Relaxed structures: Pm-3m FeCo(110) on Fm-3m NaCl(100)

4 cells of FeCo(110) on 3 of NaCl(100), with [001] along [001]; the film is strained by +4.1% and −1.8% in the plane and −1.2% along its normal. The learned potential PET-MAD placed the film on the substrate, for up to three pairs of terminations. DFT then relaxed up to 6 Å on each side of the interface, with the rest of the substrate held and the rest of the film rigid, and the same atoms of each slab alone.

The interface (21 Cl, 24 Co, 24 Fe and 21 Na atoms), relaxed in r2SCAN+rVV10:
90
Lattice="3.9255 3.9255 0 -7.8509 3.9255 0 0 0 43.2" pbc="T T F"
Cl -1.96 1.96 6.835
Cl -5.885 5.886 6.835
Cl -1.96 5.886 6.835
Na -7.848 3.925 6.942
Na -3.922 3.925 6.942
Na 0.003 3.925 6.942
Na -1.952 1.968 9.649
Na -5.877 5.893 9.649
Na -1.952 5.893 9.649
Cl -7.848 3.925 9.681
Cl -3.923 3.925 9.681
Cl 0.003 3.925 9.681
Na 0 0 12.448
Cl -1.963 1.963 12.448
Cl 1.963 1.963 12.448
Na -3.925 3.925 12.448
Na 0 3.925 12.448
Cl -1.963 5.888 12.448
Cl 0 0 15.223
Na -1.963 1.963 15.223
Na 1.963 1.963 15.223
Cl -3.925 3.925 15.223
Cl 0 3.925 15.223
Na -1.963 5.888 15.223
Na 0 0 17.999
Cl -1.963 1.963 17.999
Cl 1.963 1.963 17.999
Na -3.925 3.925 17.999
Na 0 3.925 17.999
Cl -1.963 5.888 17.999
Cl -0.008 0.008 20.783
Na -1.971 1.974 20.775
Cl -3.926 3.926 20.767
Cl 0.01 3.918 20.783
Na -5.879 5.88 20.774
Na -1.962 5.888 20.783
Cl -1.964 5.885 23.534
Cl -1.982 1.987 23.595
Na -3.925 3.924 23.569
Na 0.011 3.917 23.561
Na 3.914 3.929 23.556
Cl -5.866 5.864 23.604
Fe -2.436 2.489 26.386
Fe -5.412 5.468 26.372
Co 0.001 2.018 26.595
Co -4.914 2.99 26.568
Co 1.967 3.979 26.589
Fe -0.491 4.475 26.587
Co -2.931 4.969 26.562
Fe -3.43 7.411 26.592
Fe -0.979 1.036 28.483
Fe 0.985 2.997 28.482
Co -1.484 3.477 28.498
Fe -3.923 3.98 28.452
Co -6.362 4.483 28.498
Co 0.506 5.465 28.498
Fe -1.961 5.942 28.489
Co -4.427 6.418 28.497
Co 0.002 2.017 30.504
Fe -2.453 2.51 30.494
Co -4.903 2.999 30.499
Co 1.965 3.98 30.503
Fe -0.487 4.469 30.486
Co -2.944 4.96 30.499
Fe -5.393 5.45 30.494
Fe -3.434 7.416 30.486
Fe -0.979 1.035 32.493
Fe 0.984 2.998 32.493
Co -1.469 3.488 32.493
Fe -3.923 3.979 32.493
Co -6.376 4.47 32.493
Co 0.493 5.451 32.493
Fe -1.96 5.942 32.493
Co -4.413 6.433 32.493
Co 0.003 2.016 34.468
Fe -2.451 2.507 34.468
Co -4.904 2.998 34.468
Co 1.966 3.979 34.468
Fe -0.488 4.47 34.468
Co -2.941 4.96 34.468
Fe -5.395 5.451 34.468
Fe -3.432 7.414 34.468
Fe -0.979 1.035 36.443
Fe 0.984 2.998 36.443
Co -1.469 3.488 36.443
Fe -3.923 3.979 36.443
Co -6.376 4.47 36.443
Co 0.493 5.451 36.443
Fe -1.96 5.942 36.443
Co -4.413 6.433 36.443

The strained slab of Pm-3m FeCo(110) alone (24 Co and 24 Fe atoms), relaxed in r2SCAN+rVV10:
48
Lattice="3.9255 3.9255 0 -7.8509 3.9255 0 0 0 23.04" pbc="T T F"
Fe -2.455 2.51 6.513
Fe -0.492 4.472 6.513
Fe -5.399 5.454 6.513
Fe -3.436 7.416 6.513
Co -0.002 2.019 6.578
Co -4.909 3.001 6.578
Co 1.961 3.982 6.578
Co -2.946 4.963 6.578
Fe -0.985 1.04 8.485
Fe 0.978 3.002 8.485
Co -1.476 3.493 8.509
Fe -3.929 3.984 8.485
Co -6.382 4.474 8.509
Co 0.487 5.456 8.509
Fe -1.966 5.946 8.485
Co -4.42 6.437 8.509
Co -0.001 2.019 10.512
Fe -2.455 2.509 10.506
Co -4.908 3 10.512
Co 1.962 3.981 10.512
Fe -0.492 4.472 10.506
Co -2.945 4.963 10.512
Fe -5.399 5.453 10.506
Fe -3.436 7.416 10.506
Fe -0.984 1.038 12.507
Fe 0.979 3.001 12.507
Co -1.474 3.492 12.507
Fe -3.928 3.982 12.507
Co -6.381 4.473 12.507
Co 0.488 5.455 12.507
Fe -1.965 5.945 12.507
Co -4.418 6.436 12.507
Co -0.002 2.02 14.482
Fe -2.456 2.51 14.482
Co -4.909 3.001 14.482
Co 1.961 3.982 14.482
Fe -0.493 4.473 14.482
Co -2.946 4.964 14.482
Fe -5.4 5.455 14.482
Fe -3.437 7.417 14.482
Fe -0.984 1.038 16.457
Fe 0.979 3.001 16.457
Co -1.474 3.492 16.457
Fe -3.928 3.982 16.457
Co -6.381 4.473 16.457
Co 0.488 5.455 16.457
Fe -1.965 5.945 16.457
Co -4.418 6.436 16.457
